Relaxed structures from a DFT study of amorphous Zr61Ni39

They can include metastable forms and reference structures, such as a clean host or a free molecule. Learned potentials proposed many of the starting structures, and made any amorphous part.

A host's cell (39 Ni and 61 Zr atoms), relaxed in r2SCAN with forces of up to 0.12 eV/Å left:
100
Lattice="11.8734 -0.0332 0.0777 -0.0314 12.2341 -0.1513 0.0767 -0.1516 12.47" pbc="T T T"
Zr 2.184 7.258 0.404
Zr 8.297 7.306 0.403
Zr 4.64 2.338 0.622
Ni 4.149 4.854 0.701
Zr 7.608 0.975 0.802
Zr 11.085 8.869 0.761
Zr 6.242 9.849 0.951
Zr 3.195 11.26 1.087
Ni 0.677 10.985 1.22
Ni 9.078 10.484 1.289
Zr 1.682 4.025 1.772
Zr 11.214 6.127 1.825
Ni 4.074 8.588 1.836
Zr 5.594 6.5 1.936
Ni 5.551 0.124 2.029
Zr 9.641 3.205 1.958
Zr 0.446 1.162 2.29
Ni 8.411 5.523 2.308
Ni 9.695 0.449 2.375
Ni 2.953 1.415 2.522
Ni 3.08 6.253 2.574
Zr 6.544 3.688 2.794
Ni 3.857 3.806 2.947
Zr 1.697 8.899 2.88
Zr 8.905 8.421 3.098
Ni 6.335 8.557 3.211
Zr 7.711 11.399 3.38
Ni 7.774 1.66 3.601
Ni 11.572 3.66 3.595
Zr 10.938 10.708 3.552
Zr 4.608 10.465 3.73
Ni 11.486 7.95 4.066
Zr 4.963 1.479 4.187
Ni 8.899 3.865 4.371
Zr 2.09 11.822 4.445
Zr 1.572 5.952 4.518
Zr 10.141 1.419 4.747
Zr 10.431 5.728 4.679
Zr 7.266 6.259 4.699
Zr 4.268 7.554 4.682
Zr 1.79 2.786 4.812
Zr 4.411 4.604 5.249
Ni 9.154 10.871 5.553
Zr 6.715 9.426 5.687
Zr 7.173 3.099 5.938
Ni 4.585 11.801 5.893
Ni 11.776 10.828 6.021
Zr 9.888 8.531 6.098
Zr 1.378 8.827 6.095
Ni 0.684 1.035 6.202
Ni 3.818 9.538 6.318
Zr 7.267 0.16 6.492
Zr 10.916 3.426 6.826
Ni 1.77 4.452 6.83
Ni 2.83 6.8 6.829
Zr 4.027 1.935 6.949
Ni 5.993 5.462 7.167
Zr 8.776 5.485 7.24
Ni 7.329 7.54 7.176
Zr 10.496 0.125 7.64
Zr 11.832 6.334 7.566
Zr 1.981 11.629 7.729
Ni 8.809 2.269 7.81
Zr 4.923 7.756 8.136
Zr 5.021 10.824 8.25
Zr 8.044 9.941 8.406
Zr 1.27 2.413 8.523
Zr 3.732 4.82 8.465
Ni 6.239 0.982 8.637
Ni 9.429 7.683 8.552
Ni 2.647 9.338 8.613
Zr 11.463 9.356 8.622
Zr 6.66 3.589 8.997
Ni 0.532 4.75 9.401
Ni 10.728 1.802 9.722
Zr 4.052 1.642 9.829
Zr 9.718 4.182 9.783
Zr 1.911 7.217 9.787
Ni 10.355 11.291 9.806
Zr 8.422 0.736 9.945
Zr 7.473 6.704 9.883
Ni 0.659 0.236 9.956
Ni 3.084 11.469 10.183
Ni 6.444 9.05 10.486
Zr 10.691 7.053 10.651
Ni 5.018 3.878 10.916
Zr 1.065 10.172 11.039
Ni 6.53 1.943 11.121
Zr 4.028 9.191 11.119
Zr 5.709 11.655 11.145
Zr 2.482 4.244 11.173
Zr 4.829 6.378 11.215
Zr 8.861 9.771 11.267
Ni 9.145 2.453 11.768
Ni 0.41 5.607 11.841
Zr 11.643 3.052 11.941
Zr 1.965 1.029 12.017
Zr 10.718 0.036 12.347
Zr 7.229 4.235 12.274
Ni 9.712 5.002 12.346

A host's cell (39 Ni and 61 Zr atoms), relaxed in r2SCAN with forces of up to 0.13 eV/Å left:
100
Lattice="11.8875 0.0403 -0.2797 0.0393 12.1289 -0.0085 -0.2848 -0.0118 12.5311" pbc="T T T"
Ni 7.48 2.394 -0.033
Zr 6.962 8.03 0.52
Zr 4.36 10.563 0.595
Zr 4.19 4.19 0.699
Ni 6.917 10.603 0.935
Ni 9.196 6.023 0.983
Zr 10.341 8.451 1.042
Ni 0.848 7.371 1.139
Zr 8.611 0.378 1.158
Zr 3.754 7.614 1.447
Zr 1.342 10.004 1.391
Zr 5.394 1.328 1.725
Ni 10.873 11.111 1.66
Zr 7.272 4.184 1.758
Zr 11.132 4.404 1.814
Ni 2.651 2.516 1.938
Zr 0.139 1.247 1.991
Ni 9.293 2.529 2.217
Ni 2.627 0.066 2.277
Zr 2.056 5.257 2.445
Ni 5.638 6.142 2.352
Ni 11.111 6.705 2.867
Zr 8.789 10.036 3.08
Zr 8.111 6.973 3.22
Ni 3.217 9.816 3.229
Ni 6.91 11.835 3.165
Zr 5.728 9.43 3.337
Ni 11.263 9.404 3.476
Ni 11.329 2.532 3.806
Zr 4.585 3.774 3.787
Zr 1.448 7.922 3.989
Zr 9.334 4.308 4.236
Zr 4.13 0.067 4.293
Zr 9.698 0.703 4.393
Zr 6.94 2.056 4.359
Zr 1.961 2.373 4.422
Ni 6.841 4.904 4.417
Zr 0.833 11.434 4.391
Zr 4.656 6.835 4.55
Zr 0.37 4.968 5.037
Ni 7.999 8.777 5.147
Ni 2.855 5.324 5.293
Zr 10.436 7.693 5.347
Ni 9.982 10.384 5.475
Zr 7.067 11.25 5.713
Ni 4.416 1.958 6.011
Zr 3.304 9.634 5.955
Ni 0.626 9.396 6.09
Ni 5.914 8.537 6.175
Zr 7.578 6.497 6.433
Zr 11.723 2.295 6.476
Zr 5.552 4.098 6.766
Zr 2.39 0.364 6.92
Zr 8.595 3.204 6.877
Ni 10.674 4.933 6.867
Ni 9.13 0.373 6.964
Ni 6.575 1.574 6.994
Ni 4.901 11.848 7.103
Zr 1.089 6.726 7.188
Zr 11.505 11.383 7.336
Zr 2.566 3.753 7.411
Zr 4.265 6.951 7.597
Zr 8.756 9.485 7.731
Ni 11.227 8.764 7.819
Zr 5.512 9.735 8.343
Ni 7.132 5.132 8.609
Zr 9.879 6.637 8.666
Zr 1.842 9.176 8.787
Zr 7.325 12.091 8.832
Zr 4.426 1.789 8.932
Zr 10.104 1.79 9.068
Ni 2.513 5.873 9.146
Ni 9.383 4.248 9.45
Zr 0.208 4.353 9.408
Ni 9.914 11.297 9.377
Zr 1.159 1.244 9.521
Zr 6.935 7.516 9.567
Zr 7.17 2.785 9.757
Ni 0.487 7.119 9.763
Zr 3.472 11.243 9.83
Zr 4.75 4.929 9.908
Ni 2.68 3.462 10.502
Zr 11.243 9.09 10.542
Zr 4.15 8.033 10.786
Ni 8.601 0.741 11.045
Ni 5.86 9.882 11.062
Ni 8.902 7.616 11.322
Zr 8.365 10.176 11.299
Ni 1.465 10.966 11.347
Zr 7.594 5.243 11.444
Zr 5.802 0.346 11.451
Ni 5.071 2.875 11.483
Zr 11.167 12.06 11.615
Zr 10.865 5.945 11.662
Zr 1.966 6.046 11.673
Ni 1.895 8.664 11.786
Zr 9.671 2.94 11.997
Zr 2.825 1.086 12.171
Zr 0.781 3.216 12.248
Ni 5.19 6.125 12.249

A host's cell (39 Ni and 61 Zr atoms), relaxed in r2SCAN with forces of up to 0.13 eV/Å left:
100
Lattice="12.3701 0.0899 0.0057 0.0901 12.1713 -0.0335 0.009 -0.0333 11.9862" pbc="T T T"
Ni 1.192 3.669 0.078
Ni 11.162 7.172 0.182
Ni 8.212 4.382 0.287
Zr 3.498 8.306 0.265
Zr 9.046 1.887 0.533
Zr 7.596 11.091 0.524
Ni 8.595 8.345 0.578
Zr 5.897 5.897 0.967
Zr 1.25 10.677 1.265
Zr 3.012 1.594 1.409
Ni 5.951 0.958 1.46
Zr 2.882 5.171 1.549
Ni 1.315 7.55 1.593
Zr 12.207 2.32 1.675
Zr 4.463 10.875 1.759
Zr 12.134 5.509 1.969
Ni 4.669 3.397 2.085
Ni 9.908 3.825 2.126
Zr 8.999 6.246 2.065
Zr 10.803 11.918 2.052
Zr 6.683 8.5 2.301
Zr 11.321 8.623 2.488
Ni 9.026 9.982 2.529
Ni 8.275 0.523 2.609
Zr 7.231 3.432 2.835
Zr 3.724 7.965 3.161
Ni 1.535 9.159 3.609
Zr 1.851 3.199 3.807
Ni 6.978 6.362 3.862
Zr 6.927 11.011 3.885
Ni 12.356 10.976 3.892
Zr 4.841 1.62 3.98
Ni 11.605 3.993 3.973
Zr 2.401 11.985 4.015
Ni 12.267 1.294 4.108
Ni 10.958 6.568 4.143
Zr 9.719 2.18 4.203
Zr 4.686 5.069 4.184
Ni 4.442 10.288 4.202
Zr 1.454 6.394 4.253
Ni 7.321 1.164 4.735
Zr 8.829 8.373 4.769
Zr 9.928 11.383 4.848
Zr 8.989 5.171 5.197
Zr 5.769 8.229 5.471
Zr 11.916 8.74 5.521
Ni 1.919 4.33 6.004
Ni 11.933 5.367 5.976
Ni 3.547 6.562 5.988
Zr 6.718 3.307 6.113
Zr 2.742 9.225 6.054
Zr 12.049 2.737 6.287
Zr 5.172 11.773 6.338
Zr 0.415 11.585 6.356
Zr 2.728 1.687 6.477
Ni 7.388 10.051 6.468
Ni 6.105 5.898 6.563
Ni 10.317 7.083 6.703
Ni 9.479 2.983 7.007
Zr 8.137 0.692 7.13
Ni 10.669 0.548 7.38
Zr 4.029 4.297 7.357
Zr 1.22 6.542 7.393
Zr 9.812 10.098 7.521
Ni 0.626 9.283 7.697
Ni 8.124 4.969 7.753
Ni 4.926 9.7 7.811
Zr 7.956 7.571 7.922
Ni 0.806 1.054 8.293
Zr 10.628 4.986 8.309
Zr 4.761 7.342 8.289
Zr 3.001 11.394 8.562
Zr 5.601 1.908 8.713
Zr 1.125 3.698 8.833
Ni 3.098 1.801 9.004
Zr 6.841 10.804 9.048
Ni 2.949 5.71 9.11
Zr 11.256 7.905 9.167
Zr 11.062 2.087 9.437
Zr 2.329 8.589 9.467
Zr 8.389 3.051 9.56
Zr 6.202 5.151 9.56
Zr 12.403 10.999 9.557
Zr 9.41 12.01 9.989
Ni 8.829 9.212 10.059
Ni 4.668 9.877 10.383
Ni 7.102 0.835 10.682
Zr 3.496 3.723 10.798
Zr 8.872 6.332 10.757
Zr 6.513 8.221 10.889
Zr 1.367 1.09 10.955
Zr 1.094 6.191 11.033
Ni 4.233 6.341 10.966
Zr 4.586 0.172 11.089
Ni 2.463 10.745 11.101
Zr 10.995 4.336 11.413
Ni 0.684 8.754 11.494
Ni 11.271 0.357 11.689
Zr 10.611 9.708 11.783
Zr 6.119 2.961 11.883

A host's cell (39 Ni and 61 Zr atoms), relaxed in r2SCAN with forces of up to 0.12 eV/Å left:
100
Lattice="12.1132 -0.0436 0.2437 -0.0437 12.3735 -0.0128 0.2412 -0.0145 12.083" pbc="T T T"
Ni 9.281 4.867 0.428
Zr 12.087 6.655 0.534
Zr 6.822 4.048 0.621
Ni 4.52 2.789 0.691
Ni 7.514 9.436 0.678
Zr 4.021 12.265 0.73
Ni 1.76 1.554 0.8
Zr 2.167 4.31 0.758
Zr 11.528 0.304 0.875
Zr 9.092 7.454 1.228
Zr 1.537 9.7 1.377
Zr 11.31 3.41 1.492
Ni 6.301 11.309 1.478
Zr 4.585 9.2 1.598
Ni 2.021 7.03 1.829
Zr 6.668 1.333 1.863
Zr 4.422 5.997 2.042
Ni 9.283 1.158 2.074
Zr 9.221 10.839 2.31
Ni 7.842 5.588 2.438
Ni 6.558 7.628 2.381
Ni 10.379 5.535 2.519
Zr 1.79 0.142 2.936
Ni 0.884 2.656 2.944
Zr 3.602 2.459 3.047
Ni 5.728 3.952 2.971
Ni 11.677 10.931 2.977
Zr 11.348 8.349 3.234
Zr 8.696 3.356 3.425
Zr 0.593 5.405 3.474
Ni 3.295 10.406 3.513
Zr 6.683 9.801 3.712
Ni 8.64 8.267 3.807
Ni 7.874 0.041 3.872
Zr 10.909 0.884 4.102
Zr 4.978 12.322 4.091
Zr 2.397 7.933 4.163
Ni 4.896 7.971 4.252
Ni 10.973 3.707 4.43
Zr 6.471 5.952 4.596
Zr 3.427 4.789 4.919
Zr 9.598 6.227 4.876
Zr 0.799 10.596 5.039
Zr 6.102 2.648 5.108
Zr 9.621 10.326 5.333
Zr 1.299 2.328 5.408
Ni 2.809 0.015 5.45
Ni 6.814 11.131 5.918
Zr 4.107 10.056 5.973
Zr 8.429 0.853 6.143
Ni 3.847 2.265 6.174
Ni 10.66 2.272 6.347
Zr 11.775 7.883 6.283
Ni 1.791 6.082 6.368
Zr 7.329 8.572 6.525
Zr 8.663 3.956 6.628
Zr 4.251 7.099 6.743
Ni 1.954 8.554 6.821
Zr 11.73 4.713 6.986
Ni 7.283 6.107 7.094
Zr 11.371 -0.039 7.451
Zr 5.445 0.19 7.468
Ni 1.648 10.873 7.48
Zr 5.506 4.33 7.574
Ni 9.719 9.206 7.606
Ni 0.218 2.444 7.848
Zr 2.369 0.789 8.025
Ni 7.117 2.168 7.985
Zr 2.428 3.998 8.142
Zr 9.605 6.705 8.146
Ni 5.803 9.898 8.137
Zr 8.204 11.35 8.493
Ni 4.554 2.243 8.694
Zr 1.041 6.895 8.936
Zr 3.249 9.425 8.918
Zr 9.61 1.901 8.96
Zr 11.766 9.785 9.048
Ni 3.535 6.224 9.058
Zr 6.124 7.278 9.137
Zr 7.748 4.446 9.747
Ni 4.226 12.044 9.868
Zr 10.893 4.709 10.235
Zr 8.68 8.924 10.242
Zr 0.337 2.266 10.341
Ni 10.966 12.196 10.289
Zr 6.48 1.506 10.501
Ni 1.656 4.808 10.521
Ni 11.045 7.66 10.597
Zr 1.542 11.595 10.644
Zr 4.75 4.646 10.652
Ni 8.9 6.483 10.733
Zr 3.28 1.969 10.807
Ni 1.224 8.859 10.792
Zr 5.976 10.339 10.759
Ni 3.477 10.023 11.446
Zr 3.305 7.337 11.465
Zr 8.738 11.762 11.615
Zr 9.409 2.278 11.839
Zr 6.582 7.034 11.929
Zr 11.17 9.708 12.219
